Relaxed structures from a DFT study of an O vacancy holding one H in amorphous In-Ga-Zn oxide (In:Ga:Zn = 2:1:1)

They can include metastable forms and reference structures, such as a clean host or a free molecule. Learned potentials proposed many of the starting structures, and made any amorphous part.

A periodic cell (Ga18HIn36O98Zn18, charge +1), relaxed in r2SCAN:
171
Lattice="12.9428 0 0 0 12.9428 0 0 0 12.9428" pbc="T T T"
O 6.964 8.897 0.142
O 8.737 11.664 0.075
In 12.391 9.283 0.522
O 2.529 12.385 0.474
O 10.157 1.04 0.599
In 3.63 1.26 0.708
O 9.945 8.699 0.688
Zn 5.455 10.108 0.698
O 1.558 2.136 0.787
O 11.924 3.355 0.759
Zn 6.914 7.125 0.8
Zn 8.454 9.928 0.938
In 4.845 4.83 1.028
In 1.366 6.147 0.972
H 12.575 3.933 1.189
O 11.251 11.218 1.233
O 3.66 9.515 1.258
O 6.052 11.783 1.389
Ga 8.823 4.597 1.78
Zn 9.356 12.394 1.934
In 7.019 2.071 2.017
O 5.398 6.758 1.992
O 12.357 7.745 1.982
Zn 2.644 11.19 1.961
O 6.683 4.188 2.085
O 8.252 6.398 2.093
O 0.854 10.268 2.076
In 10.746 2.165 2.181
In 10.271 7.27 2.246
O 4.969 1.786 2.28
O 10.618 5.208 2.334
Ga 0.965 1.783 2.478
O 3.456 4.496 2.536
Ga 12.422 11.515 2.593
O 8.923 2.965 2.692
O 8.426 10.66 2.808
O 7.772 0.332 2.92
O 2.324 7.067 2.862
In 4.155 8.166 2.947
O 0.313 0.122 3.07
Ga 6.724 11.582 3.079
In 0.906 8.556 3.275
O 10.533 0.387 3.372
O 12.453 2.676 3.375
Zn 12.076 4.656 3.368
O 5.498 9.798 3.423
O 2.419 1.858 3.512
Ga 2.003 5.226 3.502
In 6.551 5.799 3.538
O 3.116 12.054 3.591
In 4.18 3.022 3.813
O 11.703 10.531 3.959
O 9.99 7.891 4.247
O 0.311 5.548 4.528
In 9.607 10.112 4.478
In 8.866 0.896 4.65
O 5.163 7.137 4.628
O 2.829 9.145 4.67
Ga 2.646 0.475 4.787
In 12.162 0.883 4.825
O 6.099 12.051 4.793
O 5.522 4.367 4.903
Zn 6.232 8.727 4.919
In 4.184 10.857 4.901
O 2.746 4.447 5.058
O 7.299 2.226 5.225
O 7.922 5.572 5.18
O 0.213 8.483 5.158
Zn 5.895 0.911 5.543
O 4.073 1.688 5.52
Zn 11.373 7.745 5.53
O 7.947 9.22 5.519
O 8.901 11.919 5.625
Zn 8.626 7.339 5.663
Ga 12.529 10.31 5.691
O 10.459 1.726 5.751
Ga 7.114 3.97 5.837
O 1.156 1.254 5.868
In 4.258 5.774 6.023
O 12.325 12.124 6.12
O 3.09 12.179 6.242
Ga 0.497 5.713 6.349
Ga 2.098 8.596 6.306
O 10.864 9.693 6.323
O 5.411 9.883 6.356
In 2.386 2.922 6.594
O 2.095 6.714 6.671
In 7.184 11.014 6.69
O 11.986 6.689 7.037
Zn 10.329 11.52 6.999
O 0.839 9.793 7.106
Zn 0.645 12.897 7.392
O 5.952 12.91 7.385
Ga 10.037 1.684 7.532
O 0.859 4.302 7.545
O 5.339 6.945 7.481
O 6.863 4.331 7.648
O 3.712 4.359 7.557
O 8.848 7.543 7.63
Ga 4.033 12.936 7.639
Ga 5.041 8.774 7.827
O 3.225 8.952 7.817
Zn 12.584 8.373 7.932
O 8.235 1.786 8.005
O 2.946 1.477 8.128
O 10.517 0.049 8.208
O 10.522 3.282 8.237
O 8.764 10.792 8.173
In 7.212 6.394 8.308
Zn 2.424 5.576 8.394
Zn 5.186 3.659 8.58
Ga 9.14 9.071 8.728
Ga 6.862 0.872 8.813
O 0.164 1.548 8.778
Zn 8.566 3.588 8.835
Zn 10.515 6.475 8.754
O 6.469 9.313 8.797
In 2.114 10.341 8.948
O 3.826 11.648 8.904
O 10.94 8.584 8.99
In 12.345 3.686 9.127
O 0.45 11.724 9.067
O 8.914 5.453 9.319
O 5.486 1.926 9.38
Ga 1.861 1.495 9.605
O 0.794 8.636 9.575
Zn 9.079 12.133 9.726
In 11.845 0.185 9.816
O 11.965 5.687 9.856
O 2.347 6.019 10.189
O 7.314 12.739 10.225
O 6.719 6.841 10.284
In 12.205 9.91 10.279
O 4.72 4.365 10.382
O 10.733 11.285 10.511
O 1.407 3.057 10.568
O 8.721 8.961 10.594
O 7.739 3.307 10.694
O 9.988 0.706 10.821
O 2.376 0.389 10.918
In 0.501 6.925 10.855
In 6.555 9.072 10.867
In 4.177 12.071 10.883
O 11.461 3.112 11.042
In 4.821 6.333 11.086
O 2.563 10.66 11.109
O 4.516 8.327 11.189
In 7.989 5.345 11.305
In 5.803 2.551 11.393
In 2.807 4.281 11.435
O 11.731 8.309 11.645
O 5.682 10.846 11.715
O 12.722 0.335 11.813
Ga 9.89 8.195 11.803
In 9.185 2.207 11.956
In 11.148 4.937 12.041
O 9.667 6.409 11.975
Ga 1.36 12.087 11.968
O 4.993 0.621 12.07
O 0.098 10.713 12.079
In 0.133 2.35 12.195
O 0.263 5.322 12.307
In 2.936 8.994 12.288
In 10.763 12.269 12.417
In 6.893 12.518 12.434
O 6.295 5.628 12.572
O 4.195 3.141 12.718
O 1.25 7.939 12.717
O 3.307 5.822 12.791
O 7.291 1.687 12.883
O 9.237 4.104 12.934

A periodic cell (Ga18HIn36O98Zn18, charge +1), relaxed in HSE06:
171
Lattice="12.9428 0 0 0 12.9428 0 0 0 12.9428" pbc="T T T"
O 8.719 11.676 0.081
O 6.949 8.868 0.179
O 2.548 12.363 0.448
In 12.432 9.299 0.512
O 10.102 1.022 0.636
In 3.62 1.247 0.679
O 11.884 3.267 0.678
O 9.859 8.665 0.709
Zn 5.447 10.093 0.712
O 1.558 2.098 0.763
Zn 6.912 7.083 0.821
In 1.265 6.063 0.99
Zn 8.424 9.951 0.957
H 12.499 3.912 1.052
In 4.746 4.84 1.053
O 11.3 11.19 1.185
O 3.658 9.5 1.275
O 6.083 11.757 1.394
Ga 9.101 4.652 1.666
Zn 9.295 12.457 1.931
In 6.962 2.102 2.013
O 5.398 6.741 2.013
O 12.333 7.848 2.014
Zn 2.656 11.205 1.966
O 8.258 6.268 2.07
O 0.871 10.286 2.102
In 10.74 2.17 2.188
O 10.765 5.299 2.232
O 4.924 1.649 2.275
O 6.259 4.051 2.308
In 10.282 7.318 2.258
Ga 0.974 1.795 2.464
O 8.893 3.058 2.542
O 3.32 4.464 2.526
Ga 12.418 11.512 2.583
O 8.429 10.714 2.828
O 7.747 0.397 2.946
O 2.358 7.088 2.888
O 0.272 0.144 3.046
In 4.183 8.159 2.968
Zn 12.394 4.741 3.062
Ga 6.725 11.623 3.092
O 12.461 2.709 3.309
In 0.945 8.562 3.262
O 10.503 0.438 3.379
O 2.408 1.891 3.52
In 6.554 5.733 3.54
O 5.479 9.801 3.453
Ga 2.058 5.309 3.591
O 3.106 12.053 3.609
In 4.229 3.035 3.733
O 11.66 10.589 3.964
O 9.969 7.903 4.242
O 0.361 5.592 4.523
In 9.601 10.125 4.485
O 5.196 7.112 4.635
In 8.868 0.885 4.683
O 2.858 9.146 4.709
Ga 2.675 0.508 4.775
In 12.181 0.904 4.812
O 6.109 12.061 4.807
Zn 6.213 8.731 4.946
In 4.184 10.864 4.912
O 5.515 4.346 4.977
O 2.792 4.503 5.105
O 0.21 8.547 5.117
O 7.917 5.571 5.179
O 7.338 2.229 5.269
O 4.091 1.732 5.472
Zn 11.403 7.764 5.474
O 7.946 9.229 5.51
Zn 5.892 0.936 5.559
O 8.902 11.923 5.638
Zn 8.616 7.342 5.676
Ga 12.526 10.335 5.677
O 10.476 1.688 5.769
O 1.174 1.277 5.858
Ga 7.124 3.976 5.861
In 4.31 5.761 6.055
O 12.346 12.145 6.102
O 3.137 12.212 6.227
Ga 0.493 5.729 6.342
Ga 2.107 8.613 6.331
O 10.872 9.711 6.318
O 5.425 9.905 6.391
In 2.432 2.933 6.568
O 2.065 6.745 6.702
In 7.192 11.034 6.662
O 11.976 6.71 6.998
Zn 10.324 11.514 7.022
O 0.833 9.791 7.105
Zn 0.631 12.918 7.39
O 5.957 12.923 7.403
Ga 10.045 1.673 7.545
O 0.855 4.3 7.513
O 5.349 6.957 7.492
O 3.711 4.365 7.584
O 8.811 7.548 7.65
O 6.874 4.347 7.669
Ga 4.043 12.921 7.656
Ga 5.042 8.784 7.849
O 3.228 8.968 7.846
Zn 12.544 8.396 7.917
O 8.251 1.774 8.036
O 2.968 1.476 8.112
O 10.527 0.043 8.236
O 10.527 3.285 8.205
O 8.73 10.792 8.178
In 7.199 6.4 8.35
Zn 2.42 5.601 8.382
Zn 5.192 3.674 8.598
Zn 10.494 6.494 8.737
Ga 6.861 0.881 8.833
O 0.187 1.522 8.779
Zn 8.571 3.585 8.842
Ga 9.091 9.076 8.756
O 6.459 9.247 8.86
O 3.809 11.641 8.916
In 12.362 3.68 9.046
O 10.903 8.604 8.992
In 2.091 10.33 8.973
O 0.433 11.7 9.069
O 8.91 5.448 9.329
O 5.495 1.942 9.394
Ga 1.892 1.476 9.59
O 0.75 8.63 9.575
Zn 9.093 12.149 9.736
In 11.864 0.178 9.836
O 11.963 5.695 9.808
O 2.317 6.008 10.183
O 7.337 12.767 10.249
O 6.724 6.806 10.331
In 12.174 9.9 10.289
O 4.722 4.382 10.4
O 10.737 11.302 10.54
O 1.475 3.013 10.573
O 8.704 8.959 10.623
O 7.724 3.294 10.712
In 0.506 6.927 10.849
O 2.363 0.329 10.882
O 10.015 0.73 10.854
O 11.571 3.1 10.937
In 6.546 9.047 10.916
In 4.168 12.028 10.895
O 2.595 10.599 11.113
In 4.856 6.305 11.161
In 7.989 5.322 11.311
O 4.534 8.279 11.296
In 5.782 2.55 11.4
In 2.81 4.288 11.41
O 11.705 8.331 11.673
O 5.689 10.836 11.724
O 12.72 0.311 11.826
In 11.162 4.928 11.85
Ga 9.87 8.184 11.83
O 9.676 6.394 11.938
O 4.981 0.603 12.043
In 9.126 2.167 11.982
O 0.152 10.672 12.048
Ga 1.366 12.065 11.961
In 0.161 2.325 12.156
O 0.231 5.318 12.25
In 2.92 8.954 12.325
In 10.743 12.284 12.435
In 6.871 12.512 12.435
O 6.31 5.556 12.624
O 4.184 3.132 12.71
O 1.24 7.895 12.741
O 9.307 4.093 12.829
O 3.262 5.797 12.793
O 7.249 1.688 12.898

A periodic cell (Ga18HIn36O98Zn18, charge +1), relaxed in r2SCAN:
171
Lattice="12.9428 0 0 0 12.9428 0 0 0 12.9428" pbc="T T T"
O 9.108 4.091 0.115
O 8.769 11.667 0.08
O 6.971 8.902 0.206
In 12.413 9.358 0.549
O 2.602 12.365 0.476
O 10.137 1.04 0.657
In 3.676 1.264 0.744
O 9.958 8.723 0.74
O 1.645 2.095 0.832
Zn 5.478 10.124 0.767
In 1.404 6.378 0.942
Zn 6.969 7.128 0.867
O 12.083 3.313 1.02
Zn 8.464 9.954 0.969
In 4.918 4.837 1.058
O 11.283 11.253 1.239
O 3.67 9.523 1.298
O 6.093 11.795 1.435
Ga 8.787 4.609 1.882
In 7.097 2.079 2.027
O 10.772 5.293 2.027
O 5.436 6.765 2.041
O 12.457 7.754 1.962
Zn 2.654 11.225 1.997
Zn 9.385 12.411 1.951
O 0.87 10.311 2.097
In 10.805 2.16 2.241
O 6.724 4.189 2.179
O 8.278 6.405 2.214
O 5.05 1.754 2.309
In 10.31 7.303 2.26
Ga 0.98 1.788 2.51
O 3.627 4.495 2.627
Zn 12.609 4.545 2.594
Ga 12.411 11.549 2.64
O 8.998 3 2.808
O 2.292 7.031 2.805
O 8.443 10.675 2.848
O 7.811 0.352 2.97
In 4.143 8.145 2.956
O 0.37 0.108 3.108
Ga 6.759 11.62 3.127
Ga 2.022 5.037 3.345
In 0.948 8.62 3.307
O 10.574 0.369 3.421
O 2.481 1.87 3.507
O 12.522 2.644 3.498
O 5.449 9.778 3.471
In 6.519 5.809 3.625
O 3.129 12.048 3.652
In 4.274 2.958 3.849
O 11.701 10.429 3.915
O 10.003 7.856 4.272
In 9.608 10.089 4.525
In 8.9 0.931 4.694
O 5.089 7.137 4.672
O 2.768 9.118 4.684
Ga 2.655 0.501 4.794
O 6.079 12.044 4.826
In 12.194 0.912 4.879
O 12.4 5.388 4.927
O 5.466 4.371 4.989
Zn 6.197 8.714 4.956
In 4.157 10.835 4.956
O 2.535 4.528 5.077
H 11.795 4.649 5.092
O 7.287 2.249 5.25
O 0.177 8.361 5.152
O 7.886 5.588 5.255
Zn 11.473 7.326 5.326
O 7.919 9.22 5.517
Zn 5.923 0.905 5.589
O 4.08 1.665 5.569
Zn 8.648 7.364 5.723
Ga 12.46 10.248 5.663
O 8.877 11.939 5.651
O 10.479 1.762 5.803
O 1.187 1.264 5.878
Ga 7.08 3.978 5.904
In 4.144 5.787 6.045
O 12.412 12.091 6.037
Ga 2.023 8.56 6.334
O 2.984 12.191 6.327
O 10.814 9.76 6.371
O 5.391 9.885 6.398
In 2.318 2.937 6.628
Ga 0.39 5.69 6.572
O 1.995 6.694 6.729
In 7.174 11.02 6.711
Zn 10.301 11.528 7.034
O 11.905 6.763 7.145
O 0.788 9.799 7.065
Zn 0.949 12.619 7.196
O 5.927 12.93 7.414
O 5.287 6.933 7.513
Ga 10.056 1.708 7.586
O 3.674 4.352 7.567
Ga 4.008 0.039 7.694
O 0.852 4.272 7.659
O 6.846 4.332 7.713
O 8.776 7.594 7.667
O 3.189 8.959 7.808
Zn 12.441 8.487 7.9
Ga 5.01 8.762 7.864
O 8.237 1.792 8.017
O 10.525 0.051 8.214
O 2.903 1.509 8.184
O 8.714 10.813 8.225
O 10.504 3.294 8.336
In 7.184 6.408 8.344
Zn 2.381 5.496 8.502
Zn 5.151 3.663 8.61
Ga 6.866 0.886 8.833
Zn 10.541 6.483 8.811
Ga 9.084 9.09 8.786
O 6.435 9.288 8.847
O 0.093 1.723 8.942
Zn 8.563 3.614 8.87
O 3.861 11.646 8.92
In 2.123 10.335 8.987
O 0.598 11.848 8.983
O 10.879 8.617 9.066
O 8.923 5.497 9.336
O 5.49 1.937 9.412
In 12.264 3.719 9.359
O 0.754 8.684 9.564
Ga 1.798 1.543 9.665
O 12.124 5.766 9.722
Zn 9.115 12.202 9.735
In 11.925 0.17 9.771
O 2.376 6.031 10.277
O 6.73 6.835 10.33
In 12.177 9.884 10.34
O 7.338 12.768 10.253
O 4.713 4.368 10.423
O 10.785 11.337 10.496
O 1.391 3.091 10.729
O 7.771 3.331 10.723
O 8.711 8.956 10.67
O 10.06 0.757 10.821
O 2.407 0.432 10.942
In 0.48 6.938 10.864
In 6.555 9.076 10.921
In 4.198 12.113 10.894
In 4.835 6.331 11.117
O 2.577 10.709 11.108
O 4.531 8.323 11.218
O 11.363 3.292 11.312
In 8.055 5.361 11.342
In 5.854 2.56 11.422
In 2.832 4.277 11.532
O 11.731 8.33 11.712
O 12.748 0.389 11.834
O 5.676 10.855 11.764
Ga 9.894 8.167 11.86
In 9.265 2.258 11.971
Ga 1.382 12.149 11.994
O 5.03 0.638 12.098
O 9.723 6.382 12.07
O 0.113 10.771 12.079
In 0.095 2.401 12.347
In 2.995 9.091 12.296
In 10.799 12.327 12.418
O 0.236 5.458 12.453
In 6.925 12.527 12.455
O 6.331 5.652 12.614
In 11.137 4.909 12.724
O 1.282 8.07 12.654
O 4.27 3.159 12.775
O 7.341 1.69 12.901
O 3.307 5.822 12.892

A periodic cell (Ga18HIn36O98Zn18, charge +1), relaxed in HSE06:
171
Lattice="12.9428 0 0 0 12.9428 0 0 0 12.9428" pbc="T T T"
O 9.123 4.082 0.103
O 8.765 11.681 0.088
O 6.959 8.905 0.223
O 2.608 12.371 0.479
In 12.444 9.355 0.551
O 10.137 1.041 0.662
In 3.677 1.274 0.722
O 1.646 2.086 0.826
O 9.9 8.688 0.755
Zn 5.472 10.13 0.781
In 1.442 6.362 0.917
Zn 6.97 7.128 0.881
O 12.079 3.297 1.003
Zn 8.456 9.968 0.98
In 4.927 4.823 1.051
O 11.309 11.231 1.203
O 3.665 9.518 1.295
O 6.109 11.795 1.442
Ga 8.8 4.614 1.863
In 7.092 2.091 2.012
O 10.775 5.306 2
O 5.433 6.749 2.045
O 12.441 7.788 1.977
Zn 2.65 11.232 2.004
Zn 9.367 12.439 1.951
O 0.871 10.306 2.124
In 10.803 2.167 2.237
O 6.721 4.184 2.167
O 8.282 6.39 2.219
O 5.045 1.77 2.284
In 10.312 7.304 2.267
Ga 0.983 1.778 2.502
Zn 12.608 4.535 2.55
O 3.628 4.489 2.609
Ga 12.399 11.536 2.631
O 9.001 3.011 2.784
O 2.298 7.038 2.784
O 8.443 10.706 2.859
O 7.801 0.388 2.983
In 4.148 8.129 2.953
O 0.336 0.111 3.077
Ga 6.774 11.661 3.131
Ga 2.036 5.042 3.345
In 0.961 8.606 3.304
O 10.557 0.395 3.418
O 2.481 1.863 3.494
O 12.522 2.641 3.481
O 5.406 9.76 3.485
In 6.521 5.79 3.613
O 3.117 12.042 3.672
In 4.265 2.957 3.829
O 11.656 10.46 3.916
O 10.002 7.855 4.272
In 9.6 10.091 4.526
In 8.909 0.937 4.703
O 5.097 7.114 4.663
O 2.764 9.107 4.708
Ga 2.672 0.515 4.796
O 6.076 12.039 4.823
In 12.204 0.912 4.863
O 12.431 5.402 4.944
O 5.476 4.356 4.969
Zn 6.171 8.716 4.965
In 4.147 10.826 4.956
O 2.565 4.534 5.068
H 11.842 4.648 5.074
O 0.16 8.4 5.13
O 7.877 5.589 5.24
O 7.312 2.243 5.281
Zn 11.495 7.316 5.295
O 4.089 1.679 5.544
O 7.908 9.227 5.493
Zn 5.923 0.91 5.597
Ga 12.451 10.26 5.647
Zn 8.642 7.37 5.723
O 8.864 11.946 5.651
O 10.495 1.73 5.814
O 1.202 1.287 5.862
Ga 7.086 3.981 5.893
In 4.168 5.77 6.032
O 12.462 12.097 5.993
O 3.001 12.206 6.327
Ga 2.015 8.568 6.355
O 10.813 9.784 6.373
O 5.39 9.896 6.414
In 2.317 2.95 6.627
Ga 0.369 5.705 6.609
O 1.971 6.705 6.739
In 7.172 11.024 6.681
O 11.882 6.78 7.14
O 0.769 9.794 7.068
Zn 10.263 11.521 7.051
Zn 0.982 12.606 7.162
O 5.92 12.939 7.422
O 5.281 6.939 7.498
Ga 10.068 1.696 7.595
O 3.676 4.358 7.555
Ga 4.006 0.037 7.709
O 0.853 4.271 7.653
O 6.846 4.342 7.698
O 8.722 7.612 7.668
O 3.178 8.974 7.83
Zn 12.388 8.52 7.889
Ga 4.999 8.765 7.873
O 8.254 1.778 8.038
O 10.54 0.04 8.227
O 2.901 1.515 8.183
O 8.676 10.806 8.226
O 10.512 3.284 8.333
In 7.167 6.407 8.348
Zn 2.388 5.518 8.485
Zn 5.157 3.676 8.608
Ga 6.867 0.887 8.836
Zn 10.539 6.483 8.826
Ga 9.039 9.085 8.805
Zn 8.569 3.61 8.866
O 6.405 9.258 8.888
O 3.848 11.655 8.934
O 0.087 1.735 8.989
In 2.103 10.339 9.006
O 0.635 11.884 8.963
O 10.84 8.618 9.08
O 8.913 5.497 9.319
O 5.508 1.954 9.418
In 12.255 3.714 9.363
O 0.717 8.694 9.574
Ga 1.801 1.531 9.67
O 12.137 5.759 9.707
Zn 9.127 12.216 9.742
In 11.946 0.153 9.776
O 2.349 6.015 10.272
O 6.737 6.815 10.333
O 7.351 12.784 10.261
O 4.721 4.391 10.415
In 12.144 9.854 10.374
O 10.806 11.346 10.508
O 7.779 3.329 10.735
O 8.693 8.952 10.692
O 10.081 0.762 10.837
O 1.426 3.065 10.76
O 2.405 0.408 10.939
In 0.478 6.927 10.859
In 6.543 9.074 10.947
In 4.194 12.101 10.902
In 4.87 6.323 11.149
O 2.598 10.689 11.111
O 11.39 3.294 11.312
In 8.06 5.354 11.328
O 4.545 8.296 11.277
In 5.868 2.545 11.418
In 2.859 4.273 11.499
O 11.71 8.332 11.747
O 12.75 0.373 11.844
O 5.679 10.862 11.768
Ga 9.873 8.153 11.883
In 9.262 2.248 11.978
O 9.731 6.361 12.031
Ga 1.387 12.142 12.001
O 5.03 0.632 12.089
O 0.15 10.742 12.069
In 0.103 2.386 12.341
In 2.995 9.085 12.303
In 10.793 12.338 12.425
O 0.213 5.491 12.466
In 6.92 12.522 12.453
O 6.35 5.646 12.621
In 11.14 4.901 12.711
O 1.296 8.055 12.651
O 4.295 3.157 12.751
O 7.341 1.68 12.899
O 3.317 5.792 12.88

A periodic cell (Ga18HIn36O98Zn18, charge +1), relaxed in r2SCAN:
171
Lattice="12.9428 0 0 0 12.9428 0 0 0 12.9428" pbc="T T T"
O 9.174 4.239 0.115
O 8.741 11.658 0.093
O 6.881 8.906 0.159
H 12.018 6.385 0.302
O 2.641 12.331 0.427
In 12.382 9.342 0.551
O 10.108 1.038 0.665
In 3.645 1.253 0.676
O 9.777 8.571 0.68
Zn 5.425 10.149 0.727
Zn 6.858 7.144 0.826
O 1.607 2.003 0.868
In 1.909 6.079 0.86
Zn 8.403 9.922 0.929
In 4.942 4.761 0.99
O 12.04 3.445 1.148
O 3.629 9.47 1.242
O 11.216 11.201 1.282
O 6.034 11.828 1.403
Ga 8.746 4.623 1.924
In 7.044 2.059 2.049
O 5.301 6.683 2.015
Zn 2.621 11.2 1.954
Zn 9.335 12.378 1.962
O 6.675 4.188 2.142
O 12.232 7.939 2.09
O 0.841 10.312 2.075
O 4.949 1.932 2.234
In 10.76 2.13 2.245
O 8.16 6.45 2.179
O 3.013 4.543 2.261
In 10.22 7.324 2.333
Ga 0.936 1.76 2.542
O 10.492 5.277 2.482
Ga 12.375 11.512 2.661
O 8.918 2.952 2.751
O 2.191 7.015 2.773
O 8.403 10.653 2.822
In 4.111 8.165 2.942
O 7.77 0.331 2.965
O 0.322 0.079 3.132
Zn 12.082 4.465 3.086
Ga 6.718 11.6 3.089
In 0.855 8.615 3.276
O 10.52 0.345 3.429
O 5.467 9.763 3.382
O 2.396 1.872 3.581
O 12.467 2.572 3.56
In 6.529 5.853 3.582
O 3.098 12.055 3.583
Ga 2.093 5.309 3.673
In 4.125 3.034 3.799
O 11.685 10.519 4.032
O 0.357 5.379 4.328
O 9.941 7.931 4.315
In 9.562 10.14 4.534
O 5.097 7.141 4.647
O 2.78 9.095 4.588
In 8.859 0.861 4.726
Ga 2.643 0.45 4.815
O 5.507 4.363 4.845
O 6.025 12.045 4.756
In 12.163 0.846 4.898
Zn 6.203 8.737 4.9
In 4.172 10.843 4.871
O 2.882 4.41 5.041
O 7.275 2.197 5.232
O 7.87 5.588 5.229
O 0.215 8.458 5.163
O 4.078 1.684 5.524
O 7.888 9.246 5.533
Zn 5.884 0.862 5.56
Zn 11.333 7.761 5.587
Zn 8.602 7.366 5.708
O 8.839 11.899 5.714
O 10.457 1.683 5.832
Ga 7.093 3.941 5.815
Ga 12.49 10.26 5.785
O 1.175 1.184 5.924
In 4.308 5.761 6.104
Ga 0.493 5.616 6.209
O 3.114 12.141 6.241
O 12.296 12.083 6.191
Ga 2.022 8.543 6.26
O 5.346 9.846 6.325
O 10.811 9.662 6.378
O 2.11 6.636 6.521
In 2.412 2.847 6.628
O 12.074 6.616 6.902
In 7.146 10.881 6.889
Zn 10.303 11.51 7.052
O 0.779 9.69 7.169
O 0.888 4.245 7.439
O 5.967 12.853 7.411
O 5.333 6.95 7.539
Zn 0.608 12.858 7.453
Ga 10.093 1.637 7.62
O 3.703 4.32 7.572
O 6.801 4.296 7.61
O 8.7 7.631 7.629
Ga 4.043 12.87 7.659
Ga 4.984 8.778 7.829
O 3.167 8.889 7.765
O 8.264 1.763 8.01
Zn 12.625 8.079 8.076
O 2.991 1.43 8.161
O 10.538 0.001 8.3
Zn 2.324 5.516 8.348
In 7.226 6.33 8.265
O 8.818 10.746 8.256
O 10.603 3.161 8.456
Zn 5.181 3.6 8.575
Ga 6.896 0.832 8.819
O 0.175 1.495 8.773
Ga 9.212 9.014 8.755
O 6.358 9.518 8.757
Zn 8.598 3.511 8.87
In 2.102 10.277 8.948
O 3.812 11.591 8.919
O 10.959 8.431 9.086
O 0.441 11.671 9.127
O 8.883 5.375 9.221
In 12.416 3.675 9.285
O 5.539 1.897 9.395
Zn 10.509 6.391 9.437
Ga 1.863 1.472 9.613
O 12.321 5.749 9.702
O 0.813 8.582 9.654
Zn 9.137 12.121 9.788
In 11.885 0.204 9.907
O 2.465 6.038 10.127
O 6.795 6.899 10.239
O 7.368 12.721 10.242
In 12.247 9.924 10.296
O 4.811 4.346 10.374
O 1.394 3.055 10.473
O 8.725 8.999 10.617
O 10.771 11.303 10.583
O 7.811 3.306 10.74
In 6.567 9.131 10.827
O 2.407 0.397 10.935
O 10.046 0.771 10.885
In 4.159 12.057 10.903
In 4.913 6.353 10.987
In 0.619 6.838 10.957
O 4.532 8.357 11.041
O 2.535 10.65 11.1
O 11.462 3.381 11.326
In 8.051 5.357 11.287
In 5.86 2.551 11.392
In 2.85 4.283 11.364
O 9.858 6.382 11.487
O 11.744 8.41 11.712
O 5.678 10.867 11.735
Ga 9.903 8.182 11.807
O 12.765 0.494 11.893
In 9.276 2.301 12.024
Ga 1.347 12.168 12.007
O 5.026 0.635 12.055
O 0.093 10.799 12.126
In 2.995 8.997 12.222
In 0.188 2.607 12.405
O 1.009 4.878 12.399
In 6.918 12.539 12.436
In 10.803 12.318 12.474
O 6.399 5.644 12.56
O 4.2 3.151 12.697
In 11.179 4.978 12.721
O 3.646 5.912 12.681
O 1.346 7.844 12.723
O 7.324 1.718 12.913
